Relaxed crystal structures

Li5CuS3 (Pm), relaxed in r2SCAN:
{"group": "Pm", "cell": {"a": 6.262, "b": 3.804, "c": 6.251, "beta": 114.25}, "sites": [["Li", "1a", 0.245, 0, 0], ["Li", "1a", -0.0224, 0, 0.2606], ["Li", "1a", 0.6896, 0, 0.7684], ["Cu", "1b", 0.6871, 0.5, 0.1682], ["Li", "1b", 0.0279, 0.5, 0.6348], ["Li", "1b", 0.3641, 0.5, 0.4235], ["S", "1b", -0.0398, 0.5, 0.0036], ["S", "1a", 0.2721, 0, 0.6386], ["S", "1a", 0.6229, 0, 0.3272]]}

Li5CuS3 (P4/nmm), relaxed in r2SCAN:
{"group": "P4/nmm", "origin": 2, "cell": {"a": 3.988, "c": 16.953}, "sites": [["Cu", "2a", 0.75, 0.25, 0], ["Li", "2b", 0.75, 0.25, 0.5], ["Li", "4f", 0.75, 0.25, 0.1633], ["Li", "4f", 0.75, 0.25, 0.3315], ["S", "2c", 0.25, 0.25, 0.0799], ["S", "2c", 0.25, 0.25, 0.4157], ["S", "2c", 0.25, 0.25, 0.7528]]}
